Relaxed crystal structures

NbGa3B2 (P-3m1), relaxed in r2SCAN:
{"group": "P-3m1", "cell": {"a": 3.02, "c": 21.63}, "sites": [["Nb", "2d", "1/3", "2/3", 0.1594], ["Ga", "2c", 0, 0, 0.0571], ["Ga", "2d", "1/3", "2/3", 0.4386], ["Ga", "2d", "1/3", "2/3", 0.6658], ["B", "2c", 0, 0, 0.2353], ["B", "2d", "1/3", "2/3", 0.7657]]}

NbGa3B2 (P3m1), relaxed in r2SCAN:
{"group": "P3m1", "cell": {"a": 3.126, "c": 124.901}, "sites": [["Nb", "1a", 0, 0, 0], ["Nb", "1a", 0, 0, 0.0262], ["Nb", "1a", 0, 0, 0.0525], ["Nb", "1a", 0, 0, 0.079], ["Nb", "1a", 0, 0, 0.1054], ["Nb", "1a", 0, 0, 0.1319], ["Nb", "1a", 0, 0, 0.1583], ["Nb", "1a", 0, 0, 0.1847], ["Nb", "1a", 0, 0, 0.2112], ["Nb", "1a", 0, 0, 0.2376], ["Nb", "1a", 0, 0, 0.264], ["Nb", "1a", 0, 0, 0.2903], ["Nb", "1a", 0, 0, 0.316], ["B", "1b", "1/3", "2/3", -0.0134], ["B", "1c", "2/3", "1/3", -0.0134], ["B", "1b", "1/3", "2/3", 0.013], ["B", "1c", "2/3", "1/3", 0.0129], ["B", "1b", "1/3", "2/3", 0.0393], ["B", "1c", "2/3", "1/3", 0.0394], ["B", "1b", "1/3", "2/3", 0.0658], ["B", "1c", "2/3", "1/3", 0.0658], ["B", "1b", "1/3", "2/3", 0.0922], ["B", "1c", "2/3", "1/3", 0.0922], ["B", "1b", "1/3", "2/3", 0.1187], ["B", "1c", "2/3", "1/3", 0.1187], ["B", "1b", "1/3", "2/3", 0.1451], ["B", "1c", "2/3", "1/3", 0.1451], ["B", "1b", "1/3", "2/3", 0.1715], ["B", "1c", "2/3", "1/3", 0.1715], ["B", "1b", "1/3", "2/3", 0.1979], ["B", "1c", "2/3", "1/3", 0.1979], ["B", "1b", "1/3", "2/3", 0.2244], ["B", "1c", "2/3", "1/3", 0.2244], ["B", "1b", "1/3", "2/3", 0.2508], ["B", "1c", "2/3", "1/3", 0.2508], ["B", "1b", "1/3", "2/3", 0.2772], ["B", "1c", "2/3", "1/3", 0.2772], ["B", "1b", "1/3", "2/3", 0.3037], ["B", "1c", "2/3", "1/3", 0.3037], ["Ga", "1b", "1/3", "2/3", 0.3333], ["Ga", "1a", 0, 0, 0.3498], ["Ga", "1c", "2/3", "1/3", 0.3667], ["Ga", "1b", "1/3", "2/3", 0.3832], ["Ga", "1a", 0, 0, 0.4], ["Ga", "1c", "2/3", "1/3", 0.4167], ["Ga", "1b", "1/3", "2/3", 0.4336], ["Ga", "1a", 0, 0, 0.4504], ["Ga", "1c", "2/3", "1/3", 0.4673], ["Ga", "1b", "1/3", "2/3", 0.4841], ["Ga", "1a", 0, 0, 0.5009], ["Ga", "1c", "2/3", "1/3", 0.5176], ["Ga", "1b", "1/3", "2/3", 0.5344], ["Ga", "1a", 0, 0, 0.5511], ["Ga", "1c", "2/3", "1/3", 0.5678], ["Ga", "1b", "1/3", "2/3", 0.5845], ["Ga", "1a", 0, 0, 0.6012], ["Ga", "1c", "2/3", "1/3", 0.618], ["Ga", "1b", "1/3", "2/3", 0.6347], ["Ga", "1a", 0, 0, 0.6514], ["Ga", "1c", "2/3", "1/3", 0.6682], ["Ga", "1b", "1/3", "2/3", 0.6849], ["Ga", "1a", 0, 0, 0.7017], ["Ga", "1c", "2/3", "1/3", 0.7184], ["Ga", "1b", "1/3", "2/3", 0.7351], ["Ga", "1a", 0, 0, 0.7518], ["Ga", "1c", "2/3", "1/3", 0.7686], ["Ga", "1b", "1/3", "2/3", 0.7853], ["Ga", "1a", 0, 0, 0.8021], ["Ga", "1c", "2/3", "1/3", 0.8188], ["Ga", "1b", "1/3", "2/3", 0.8355], ["Ga", "1a", 0, 0, 0.8522], ["Ga", "1c", "2/3", "1/3", 0.8688], ["Ga", "1b", "1/3", "2/3", 0.8856], ["Ga", "1a", 0, 0, 0.9023], ["Ga", "1c", "2/3", "1/3", 0.9193], ["Ga", "1b", "1/3", "2/3", 0.9362], ["Ga", "1a", 0, 0, 0.9534], ["Ga", "1c", "2/3", "1/3", 0.9696]]}

NbGa3B2 (P-1), relaxed in r2SCAN:
{"group": "P-1", "cell": {"a": 4.534, "b": 4.535, "c": 50.561, "alpha": 87.42, "beta": 89.85, "gamma": 86.72}, "sites": [["Nb", "1a", 0, 0, 0], ["Nb", "1e", 0.5, 0.5, 0], ["Nb", "2i", 0.2499, 0.7238, 0.0522], ["Nb", "2i", -0.0005, 0.9483, 0.1045], ["Nb", "2i", 0.5005, 0.4471, 0.1045], ["Nb", "2i", 0.2522, 0.6753, 0.1564], ["Nb", "2i", 0.747, 0.1677, 0.1563], ["B", "2i", 0.5069, 0.9979, 0.0179], ["B", "2i", -0.0069, 0.4841, 0.0179], ["B", "2i", 0.2498, 0.2325, 0.035], ["B", "2i", 0.75, 0.7323, 0.035], ["B", "2i", 0.2499, 0.2154, 0.0694], ["B", "2i", 0.7499, 0.715, 0.0694], ["B", "2i", 0.5083, 0.9652, 0.0862], ["B", "2i", -0.0087, 0.4482, 0.0863], ["B", "2i", 0.4998, 0.9387, 0.1224], ["B", "2i", -0.0004, 0.4383, 0.1227], ["B", "2i", 0.2495, 0.18, 0.1404], ["B", "2i", 0.7502, 0.6795, 0.1404], ["Ga", "2i", 0.2379, 0.1805, 0.1887], ["Ga", "2i", 0.7618, 0.631, 0.1887], ["Ga", "2i", 0.2722, 0.6957, 0.2162], ["Ga", "2i", 0.7287, 0.0888, 0.2163], ["Ga", "2i", 0.2476, 0.5268, 0.2637], ["Ga", "2i", 0.7526, 0.2101, 0.2637], ["Ga", "2i", 0.2483, 0.0119, 0.2906], ["Ga", "2i", 0.7526, 0.6981, 0.2906], ["Ga", "2i", 0.2504, 0.1688, 0.3372], ["Ga", "2i", 0.7494, 0.4945, 0.3372], ["Ga", "2i", 0.2523, 0.6556, 0.3648], ["Ga", "2i", 0.7482, 0.98, 0.3648], ["Ga", "2i", 0.2483, 0.4574, 0.4116], ["Ga", "2i", 0.7512, 0.1311, 0.4116], ["Ga", "2i", 0.2491, 0.9434, 0.4393], ["Ga", "2i", 0.7514, 0.6173, 0.4393], ["Ga", "2i", 0.251, 0.0936, 0.4861], ["Ga", "2i", 0.7484, 0.4203, 0.4861]]}

NbGa3B2 (Pm), relaxed in r2SCAN:
{"group": "Pm", "cell": {"a": 5.383, "b": 3.107, "c": 59.005, "beta": 91.56}, "sites": [["Nb", "1a", 0, 0, 0], ["Nb", "1a", 0.0165, 0, 0.056], ["Nb", "1a", 0.0331, 0, 0.1108], ["Nb", "1a", 0.9491, 0, 0.8319], ["Nb", "1a", 0.9664, 0, 0.8877], ["Nb", "1a", 0.9831, 0, 0.9438], ["Nb", "1b", 0.4499, 0.5, 0.8317], ["Nb", "1b", 0.4665, 0.5, 0.8877], ["Nb", "1b", 0.4831, 0.5, 0.9437], ["Nb", "1b", 0.4997, 0.5, 0], ["Nb", "1b", 0.5165, 0.5, 0.056], ["Nb", "1b", 0.5335, 0.5, 0.1108], ["Ga", "1a", 0.0233, 0, 0.6569], ["Ga", "1a", 0.1394, 0, 0.2203], ["Ga", "1a", 0.1626, 0, 0.2964], ["Ga", "1a", 0.2015, 0, 0.4396], ["Ga", "1a", 0.2486, 0, 0.5834], ["Ga", "1a", 0.3516, 0, 0.724], ["Ga", "1a", 0.3688, 0, 0.1474], ["Ga", "1a", 0.4314, 0, 0.3685], ["Ga", "1a", 0.4746, 0, 0.5112], ["Ga", "1a", 0.539, 0, 0.6539], ["Ga", "1a", 0.5441, 0, 0.7673], ["Ga", "1a", 0.6277, 0, 0.2207], ["Ga", "1a", 0.6606, 0, 0.2963], ["Ga", "1a", 0.7018, 0, 0.4396], ["Ga", "1a", 0.7546, 0, 0.5831], ["Ga", "1a", 0.8716, 0, 0.7357], ["Ga", "1a", 0.9309, 0, 0.3676], ["Ga", "1a", 0.9754, 0, 0.5116], ["Ga", "1b", 0.0265, 0.5, 0.6186], ["Ga", "1b", 0.1195, 0.5, 0.7662], ["Ga", "1b", 0.148, 0.5, 0.2582], ["Ga", "1b", 0.19, 0.5, 0.4018], ["Ga", "1b", 0.2423, 0.5, 0.5455], ["Ga", "1b", 0.3327, 0.5, 0.6866], ["Ga", "1b", 0.384, 0.5, 0.1846], ["Ga", "1b", 0.4203, 0.5, 0.3304], ["Ga", "1b", 0.4642, 0.5, 0.4734], ["Ga", "1b", 0.5239, 0.5, 0.6159], ["Ga", "1b", 0.6489, 0.5, 0.2585], ["Ga", "1b", 0.6918, 0.5, 0.4017], ["Ga", "1b", 0.7411, 0.5, 0.5451], ["Ga", "1b", 0.8316, 0.5, 0.6955], ["Ga", "1b", 0.8791, 0.5, 0.1472], ["Ga", "1b", 0.8826, 0.5, 0.1898], ["Ga", "1b", 0.9201, 0.5, 0.3297], ["Ga", "1b", 0.9642, 0.5, 0.4734], ["B", "1a", 0.2742, 0, 0.8036], ["B", "1a", 0.2914, 0, 0.8596], ["B", "1a", 0.3079, 0, 0.9156], ["B", "1a", 0.3249, 0, 0.9718], ["B", "1a", 0.3417, 0, 0.0282], ["B", "1a", 0.3584, 0, 0.0845], ["B", "1a", 0.6101, 0, 0.8034], ["B", "1a", 0.6243, 0, 0.8593], ["B", "1a", 0.6415, 0, 0.9157], ["B", "1a", 0.6582, 0, 0.9719], ["B", "1a", 0.6749, 0, 0.0281], ["B", "1a", 0.692, 0, 0.0846], ["B", "1b", 0.1056, 0.5, 0.8032], ["B", "1b", 0.1247, 0.5, 0.8593], ["B", "1b", 0.1413, 0.5, 0.9157], ["B", "1b", 0.1582, 0.5, 0.9719], ["B", "1b", 0.175, 0.5, 0.0281], ["B", "1b", 0.192, 0.5, 0.0846], ["B", "1b", 0.7746, 0.5, 0.8034], ["B", "1b", 0.7911, 0.5, 0.8596], ["B", "1b", 0.8081, 0.5, 0.9156], ["B", "1b", 0.8248, 0.5, 0.9718], ["B", "1b", 0.8415, 0.5, 0.0282], ["B", "1b", 0.8586, 0.5, 0.0845]]}

NbGa3B2 (Amm2), relaxed in r2SCAN:
{"group": "Amm2", "cell": {"a": 3.098, "b": 3.346, "c": 217.555}, "sites": [["Nb", "2a", 0, 0, 0.0002], ["Nb", "2b", 0.5, 0, 0.0121], ["Nb", "2a", 0, 0, 0.0245], ["Nb", "2b", 0.5, 0, 0.0367], ["Nb", "2a", 0, 0, 0.0491], ["Nb", "2b", 0.5, 0, 0.0614], ["Nb", "2a", 0, 0, 0.0737], ["Nb", "2b", 0.5, 0, 0.0861], ["Nb", "2a", 0, 0, 0.0984], ["Nb", "2b", 0.5, 0, 0.1107], ["Nb", "2a", 0, 0, 0.123], ["Nb", "2b", 0.5, 0, 0.1355], ["Nb", "2a", 0, 0, 0.1475], ["B", "2b", 0.5, 0, 0.5037], ["B", "2a", 0, 0, 0.5078], ["B", "2a", 0, 0, 0.5162], ["B", "2b", 0.5, 0, 0.5203], ["B", "2b", 0.5, 0, 0.5286], ["B", "2a", 0, 0, 0.5327], ["B", "2a", 0, 0, 0.5409], ["B", "2b", 0.5, 0, 0.545], ["B", "2b", 0.5, 0, 0.5532], ["B", "2a", 0, 0, 0.5573], ["B", "2a", 0, 0, 0.5655], ["B", "2b", 0.5, 0, 0.5696], ["B", "2b", 0.5, 0, 0.5779], ["B", "2a", 0, 0, 0.582], ["B", "2a", 0, 0, 0.5902], ["B", "2b", 0.5, 0, 0.5943], ["B", "2b", 0.5, 0, 0.6025], ["B", "2a", 0, 0, 0.6066], ["B", "2a", 0, 0, 0.6148], ["B", "2b", 0.5, 0, 0.6189], ["B", "2b", 0.5, 0, 0.6272], ["B", "2a", 0, 0, 0.6313], ["B", "2a", 0, 0, 0.6395], ["B", "2b", 0.5, 0, 0.6436], ["B", "2b", 0.5, 0, 0.6519], ["B", "2a", 0, 0, 0.656], ["Ga", "2b", 0.5, 0, 0.1596], ["Ga", "2a", 0, 0, 0.6672], ["Ga", "2b", 0.5, 0, 0.1737], ["Ga", "2b", 0.5, 0, 0.1852], ["Ga", "2a", 0, 0, 0.6915], ["Ga", "2a", 0, 0, 0.7028], ["Ga", "2b", 0.5, 0, 0.2092], ["Ga", "2b", 0.5, 0, 0.2205], ["Ga", "2a", 0, 0, 0.7269], ["Ga", "2a", 0, 0, 0.7382], ["Ga", "2b", 0.5, 0, 0.2446], ["Ga", "2b", 0.5, 0, 0.2559], ["Ga", "2a", 0, 0, 0.7623], ["Ga", "2a", 0, 0, 0.7736], ["Ga", "2b", 0.5, 0, 0.28], ["Ga", "2b", 0.5, 0, 0.2914], ["Ga", "2a", 0, 0, 0.7978], ["Ga", "2a", 0, 0, 0.8091], ["Ga", "2b", 0.5, 0, 0.3155], ["Ga", "2b", 0.5, 0, 0.3268], ["Ga", "2a", 0, 0, 0.8332], ["Ga", "2a", 0, 0, 0.8446], ["Ga", "2b", 0.5, 0, 0.351], ["Ga", "2b", 0.5, 0, 0.3623], ["Ga", "2a", 0, 0, 0.8687], ["Ga", "2a", 0, 0, 0.88], ["Ga", "2b", 0.5, 0, 0.3864], ["Ga", "2b", 0.5, 0, 0.3978], ["Ga", "2a", 0, 0, 0.9042], ["Ga", "2a", 0, 0, 0.9155], ["Ga", "2b", 0.5, 0, 0.4219], ["Ga", "2b", 0.5, 0, 0.4333], ["Ga", "2a", 0, 0, 0.9397], ["Ga", "2a", 0, 0, 0.951], ["Ga", "2b", 0.5, 0, 0.4574], ["Ga", "2b", 0.5, 0, 0.4688], ["Ga", "2a", 0, 0, 0.9751], ["Ga", "2a", 0, 0, 0.9864], ["Ga", "2b", 0.5, 0, 0.4926]]}

NbGa3B2 (Pmm2), relaxed in r2SCAN:
{"group": "Pmm2", "cell": {"a": 3.101, "b": 3.318, "c": 101.994}, "sites": [["Nb", "1a", 0, 0, 0.0006], ["Nb", "1c", 0.5, 0, 0.0261], ["Nb", "1a", 0, 0, 0.0526], ["Nb", "1c", 0.5, 0, 0.0788], ["Nb", "1a", 0, 0, 0.1052], ["Nb", "1c", 0.5, 0, 0.1316], ["Nb", "1a", 0, 0, 0.158], ["Nb", "1c", 0.5, 0, 0.1843], ["Nb", "1a", 0, 0, 0.2107], ["Nb", "1c", 0.5, 0, 0.237], ["Nb", "1a", 0, 0, 0.2633], ["Nb", "1c", 0.5, 0, 0.2896], ["B", "1d", 0.5, 0.5, 0.0082], ["B", "1b", 0, 0.5, 0.017], ["B", "1b", 0, 0.5, 0.0349], ["B", "1d", 0.5, 0.5, 0.0436], ["B", "1d", 0.5, 0.5, 0.0613], ["B", "1b", 0, 0.5, 0.0701], ["B", "1b", 0, 0.5, 0.0877], ["B", "1d", 0.5, 0.5, 0.0965], ["B", "1d", 0.5, 0.5, 0.114], ["B", "1b", 0, 0.5, 0.1228], ["B", "1b", 0, 0.5, 0.1404], ["B", "1d", 0.5, 0.5, 0.1492], ["B", "1d", 0.5, 0.5, 0.1667], ["B", "1b", 0, 0.5, 0.1755], ["B", "1b", 0, 0.5, 0.1931], ["B", "1d", 0.5, 0.5, 0.2019], ["B", "1d", 0.5, 0.5, 0.2195], ["B", "1b", 0, 0.5, 0.2283], ["B", "1b", 0, 0.5, 0.2459], ["B", "1d", 0.5, 0.5, 0.2547], ["B", "1d", 0.5, 0.5, 0.2723], ["B", "1b", 0, 0.5, 0.2811], ["B", "1b", 0, 0.5, 0.2992], ["B", "1d", 0.5, 0.5, 0.3063], ["Ga", "1d", 0.5, 0.5, 0.3263], ["Ga", "1a", 0, 0, 0.3407], ["Ga", "1a", 0, 0, 0.3649], ["Ga", "1d", 0.5, 0.5, 0.3788], ["Ga", "1d", 0.5, 0.5, 0.4029], ["Ga", "1a", 0, 0, 0.4167], ["Ga", "1a", 0, 0, 0.4408], ["Ga", "1d", 0.5, 0.5, 0.4545], ["Ga", "1d", 0.5, 0.5, 0.4786], ["Ga", "1a", 0, 0, 0.4924], ["Ga", "1a", 0, 0, 0.5165], ["Ga", "1d", 0.5, 0.5, 0.5302], ["Ga", "1d", 0.5, 0.5, 0.5543], ["Ga", "1a", 0, 0, 0.568], ["Ga", "1a", 0, 0, 0.5921], ["Ga", "1d", 0.5, 0.5, 0.6058], ["Ga", "1d", 0.5, 0.5, 0.6299], ["Ga", "1a", 0, 0, 0.6436], ["Ga", "1a", 0, 0, 0.6677], ["Ga", "1d", 0.5, 0.5, 0.6815], ["Ga", "1d", 0.5, 0.5, 0.7056], ["Ga", "1a", 0, 0, 0.7193], ["Ga", "1a", 0, 0, 0.7434], ["Ga", "1d", 0.5, 0.5, 0.7571], ["Ga", "1d", 0.5, 0.5, 0.7812], ["Ga", "1a", 0, 0, 0.795], ["Ga", "1a", 0, 0, 0.8191], ["Ga", "1d", 0.5, 0.5, 0.8328], ["Ga", "1d", 0.5, 0.5, 0.857], ["Ga", "1a", 0, 0, 0.8707], ["Ga", "1a", 0, 0, 0.8949], ["Ga", "1d", 0.5, 0.5, 0.9087], ["Ga", "1d", 0.5, 0.5, 0.9329], ["Ga", "1a", 0, 0, 0.9465], ["Ga", "1a", 0, 0, 0.9707], ["Ga", "1d", 0.5, 0.5, 0.9842]]}

NbGa3B2 (P2/c), relaxed in r2SCAN:
{"group": "P2/c", "cell": {"a": 4.506, "b": 51.909, "c": 4.517, "beta": 92.46}, "sites": [["Nb", "2e", 0, 0.9824, 0.25], ["Nb", "2f", 0.5, 0.0176, 0.25], ["Nb", "4g", 0.2499, 0.0683, -0.0003], ["Nb", "2e", 0, 0.8799, 0.25], ["Nb", "2f", 0.5, 0.1197, 0.25], ["B", "2e", 0, 0.0322, 0.25], ["B", "2f", 0.5, 0.9678, 0.25], ["B", "4g", 0.7499, 0.0508, 0], ["B", "4g", 0.7501, 0.0859, -0.0003], ["B", "2e", 0, 0.103, 0.25], ["B", "2f", 0.5, 0.8968, 0.25], ["B", "2e", 0, 0.1389, 0.25], ["B", "2f", 0.5, 0.8607, 0.25], ["B", "4g", 0.7495, 0.1531, 0.001], ["Ga", "4g", 0.7409, 0.1923, 0.0643], ["Ga", "4g", 0.7577, 0.2206, 0.5652], ["Ga", "4g", 0.7506, 0.2666, 0.4177], ["Ga", "4g", 0.751, 0.2943, 0.9184], ["Ga", "4g", 0.7491, 0.34, 0.0838], ["Ga", "4g", 0.7492, 0.3675, 0.5838], ["Ga", "4g", 0.7511, 0.4131, 0.4163], ["Ga", "4g", 0.7506, 0.4406, 0.9164], ["Ga", "4g", 0.7491, 0.4863, 0.0843]]}

NbGa3B2 (C2), relaxed in r2SCAN:
{"group": "C2", "cell": {"a": 4.524, "b": 100.925, "c": 4.534, "beta": 92.65}, "sites": [["Nb", "4c", 0.2485, 0, 0.2531], ["Nb", "2a", 0, 0.0259, 0], ["Nb", "2b", 0, 0.5259, 0.5], ["Nb", "4c", 0.2502, 0.0527, 0.25], ["Nb", "2a", 0, 0.0791, 0], ["Nb", "2b", 0, 0.5791, 0.5], ["Nb", "4c", 0.2499, 0.1059, 0.2495], ["Nb", "2a", 0, 0.1326, 0], ["Nb", "2b", 0, 0.6324, 0.5], ["B", "4c", 0.7498, 0.0077, 0.2498], ["B", "2b", 0, 0.0167, 0.5], ["B", "2a", 0, 0.5165, 0], ["B", "2b", 0, 0.0348, 0.5], ["B", "2a", 0, 0.5347, 0], ["B", "4c", 0.75, 0.0436, 0.2498], ["B", "4c", 0.75, 0.0615, 0.25], ["B", "2b", 0, 0.0705, 0.5], ["B", "2a", 0, 0.5705, 0], ["B", "2b", 0, 0.0882, 0.5], ["B", "2a", 0, 0.5882, 0], ["B", "4c", 0.75, 0.0972, 0.25], ["B", "4c", 0.7499, 0.1151, 0.2499], ["B", "2b", 0, 0.1239, 0.5], ["B", "2a", 0, 0.624, 0], ["B", "2b", 0, 0.1423, 0.5], ["B", "2a", 0, 0.6425, 0], ["B", "4c", 0.7493, 0.1495, 0.2511], ["Ga", "4c", 0.7404, 0.1696, 0.3154], ["Ga", "4c", 0.758, 0.1841, 0.8161], ["Ga", "4c", 0.7507, 0.2078, 0.6667], ["Ga", "4c", 0.7509, 0.2219, 0.1676], ["Ga", "4c", 0.7487, 0.2454, 0.3342], ["Ga", "4c", 0.7494, 0.2595, 0.8339], ["Ga", "4c", 0.7511, 0.283, 0.6642], ["Ga", "4c", 0.751, 0.297, 0.1643], ["Ga", "4c", 0.7489, 0.3205, 0.3357], ["Ga", "4c", 0.749, 0.3345, 0.8359], ["Ga", "4c", 0.7508, 0.3579, 0.6634], ["Ga", "4c", 0.7514, 0.3719, 0.1635], ["Ga", "4c", 0.7484, 0.3953, 0.3373], ["Ga", "4c", 0.7497, 0.4091, 0.8365], ["Ga", "4c", 0.7521, 0.4325, 0.6569], ["Ga", "4c", 0.7515, 0.446, 0.1572], ["Ga", "4c", 0.7363, 0.4697, 0.3056], ["Ga", "4c", 0.7572, 0.4835, 0.7748]]}

NbGa3B2 (Amm2), relaxed in r2SCAN:
{"group": "Amm2", "cell": {"a": 3.094, "b": 3.308, "c": 222.939}, "sites": [["Nb", "2a", 0, 0, 0.0003], ["Nb", "2b", 0.5, 0, 0.0121], ["Nb", "2a", 0, 0, 0.0242], ["Nb", "2b", 0.5, 0, 0.0362], ["Nb", "2a", 0, 0, 0.0483], ["Nb", "2b", 0.5, 0, 0.0604], ["Nb", "2a", 0, 0, 0.0725], ["Nb", "2b", 0.5, 0, 0.0846], ["Nb", "2a", 0, 0, 0.0966], ["Nb", "2b", 0.5, 0, 0.1087], ["Nb", "2a", 0, 0, 0.1207], ["Nb", "2b", 0.5, 0, 0.1328], ["Nb", "2a", 0, 0, 0.1448], ["B", "2b", 0.5, 0, 0.5039], ["B", "2a", 0, 0, 0.5079], ["B", "2a", 0, 0, 0.5161], ["B", "2b", 0.5, 0, 0.5202], ["B", "2b", 0.5, 0, 0.5282], ["B", "2a", 0, 0, 0.5323], ["B", "2a", 0, 0, 0.5403], ["B", "2b", 0.5, 0, 0.5443], ["B", "2b", 0.5, 0, 0.5524], ["B", "2a", 0, 0, 0.5564], ["B", "2a", 0, 0, 0.5644], ["B", "2b", 0.5, 0, 0.5685], ["B", "2b", 0.5, 0, 0.5765], ["B", "2a", 0, 0, 0.5805], ["B", "2a", 0, 0, 0.5886], ["B", "2b", 0.5, 0, 0.5926], ["B", "2b", 0.5, 0, 0.6007], ["B", "2a", 0, 0, 0.6047], ["B", "2a", 0, 0, 0.6127], ["B", "2b", 0.5, 0, 0.6168], ["B", "2b", 0.5, 0, 0.6248], ["B", "2a", 0, 0, 0.6289], ["B", "2a", 0, 0, 0.6369], ["B", "2b", 0.5, 0, 0.641], ["B", "2b", 0.5, 0, 0.6492], ["B", "2a", 0, 0, 0.6525], ["Ga", "2a", 0, 0, 0.6617], ["Ga", "2b", 0.5, 0, 0.1683], ["Ga", "2b", 0.5, 0, 0.1793], ["Ga", "2a", 0, 0, 0.6857], ["Ga", "2a", 0, 0, 0.6968], ["Ga", "2b", 0.5, 0, 0.2031], ["Ga", "2b", 0.5, 0, 0.2142], ["Ga", "2a", 0, 0, 0.7205], ["Ga", "2a", 0, 0, 0.7315], ["Ga", "2b", 0.5, 0, 0.2378], ["Ga", "2b", 0.5, 0, 0.2488], ["Ga", "2a", 0, 0, 0.7551], ["Ga", "2a", 0, 0, 0.7662], ["Ga", "2b", 0.5, 0, 0.2725], ["Ga", "2b", 0.5, 0, 0.2835], ["Ga", "2a", 0, 0, 0.7898], ["Ga", "2a", 0, 0, 0.8009], ["Ga", "2b", 0.5, 0, 0.3072], ["Ga", "2b", 0.5, 0, 0.3182], ["Ga", "2a", 0, 0, 0.8245], ["Ga", "2a", 0, 0, 0.8356], ["Ga", "2b", 0.5, 0, 0.3419], ["Ga", "2b", 0.5, 0, 0.3529], ["Ga", "2a", 0, 0, 0.8592], ["Ga", "2a", 0, 0, 0.8702], ["Ga", "2b", 0.5, 0, 0.3765], ["Ga", "2b", 0.5, 0, 0.3876], ["Ga", "2a", 0, 0, 0.8939], ["Ga", "2a", 0, 0, 0.9049], ["Ga", "2b", 0.5, 0, 0.4113], ["Ga", "2b", 0.5, 0, 0.4223], ["Ga", "2a", 0, 0, 0.9286], ["Ga", "2a", 0, 0, 0.9397], ["Ga", "2b", 0.5, 0, 0.446], ["Ga", "2b", 0.5, 0, 0.4571], ["Ga", "2a", 0, 0, 0.9635], ["Ga", "2a", 0, 0, 0.9746], ["Ga", "2b", 0.5, 0, 0.4812], ["Ga", "2b", 0.5, 0, 0.4923]]}

NbGa3B2 (P-1), relaxed in r2SCAN:
{"group": "P-1", "cell": {"a": 4.46, "b": 6.211, "c": 26.636, "alpha": 84.61, "beta": 86.4, "gamma": 69.93}, "sites": [["Nb", "2i", 0.1247, 0.0155, 0.3851], ["Nb", "2i", 0.1298, 0.513, 0.3826], ["Nb", "2i", 0.2886, 0.1625, 0.5396], ["Nb", "2i", 0.2887, 0.6613, 0.5393], ["Ga", "2i", 0.0128, 0.7036, 0.7073], ["Ga", "2i", 0.0505, 0.1305, 0.7028], ["Ga", "2i", 0.0533, 0.3836, 0.0477], ["Ga", "2i", 0.1008, 0.7987, 0.0296], ["Ga", "2i", 0.216, 0.6551, 0.8584], ["Ga", "2i", 0.2443, 0.3064, 0.1959], ["Ga", "2i", 0.2697, 0.0646, 0.8426], ["Ga", "2i", 0.3061, 0.7085, 0.1751], ["Ga", "2i", 0.3744, 0.8428, 0.9363], ["Ga", "2i", 0.413, 0.4966, 0.2755], ["Ga", "2i", 0.4281, 0.2588, 0.9185], ["Ga", "2i", 0.4751, 0.908, 0.2499], ["B", "2i", 0.1401, 0.4758, 0.4732], ["B", "2i", 0.1402, 0.9755, 0.4737], ["B", "2i", 0.2814, 0.2019, 0.4469], ["B", "2i", 0.2821, 0.6998, 0.4468], ["B", "2i", 0.3099, 0.6198, 0.6316], ["B", "2i", 0.3108, 0.1192, 0.6301], ["B", "2i", 0.4446, 0.3442, 0.6104], ["B", "2i", 0.446, 0.8441, 0.6093]]}

NbGa3B2 (P-1), no spin, relaxed in r2SCAN:
{"group": "P-1", "cell": {"a": 4.472, "b": 6.227, "c": 39.955, "alpha": 81.64, "beta": 84.31, "gamma": 69.87}, "sites": [["Nb", "2i", 0.5665, 0.7301, 0.3699], ["Nb", "2i", 0.5716, 0.2282, 0.3683], ["Nb", "2i", 0.1439, 0.5374, 0.4205], ["Nb", "2i", 0.1433, 0.0385, 0.4208], ["Nb", "2i", 0.7134, 0.8461, 0.4738], ["Nb", "2i", 0.7129, 0.3461, 0.4738], ["Ga", "2i", 0.785, 0.8824, 0.0053], ["Ga", "2i", 0.7306, 0.4665, 0.0177], ["Ga", "2i", 0.9312, 0.0526, 0.0567], ["Ga", "2i", 0.8761, 0.6366, 0.0691], ["Ga", "2i", 0.446, 0.4016, 0.0798], ["Ga", "2i", 0.3928, 0.9854, 0.092], ["Ga", "2i", 0.5901, 0.5729, 0.1312], ["Ga", "2i", 0.5386, 0.1553, 0.1435], ["Ga", "2i", 0.1081, 0.9248, 0.1543], ["Ga", "2i", 0.0532, 0.5061, 0.1662], ["Ga", "2i", 0.2572, 0.1002, 0.2064], ["Ga", "2i", 0.2055, 0.6861, 0.2169], ["Ga", "2i", 0.7781, 0.4571, 0.2289], ["Ga", "2i", 0.7091, 0.0518, 0.2429], ["Ga", "2i", 0.9346, 0.6455, 0.2786], ["Ga", "2i", 0.8684, 0.231, 0.2959], ["Ga", "2i", 0.4395, 0.028, 0.3079], ["Ga", "2i", 0.401, 0.6011, 0.3107], ["B", "2i", 0.1343, 0.098, 0.3589], ["B", "2i", 0.1336, 0.5981, 0.3597], ["B", "2i", -0.0041, 0.3702, 0.3727], ["B", "2i", -0.0058, 0.87, 0.3733], ["B", "2i", 0.7152, 0.9048, 0.4112], ["B", "2i", 0.7158, 0.4028, 0.4112], ["B", "2i", 0.5715, 0.1735, 0.4289], ["B", "2i", 0.5708, 0.6732, 0.4292], ["B", "2i", 0.2845, 0.2123, 0.4644], ["B", "2i", 0.284, 0.712, 0.4643], ["B", "2i", 0.1427, 0.4808, 0.4824], ["B", "2i", 0.1422, 0.9811, 0.4822]]}
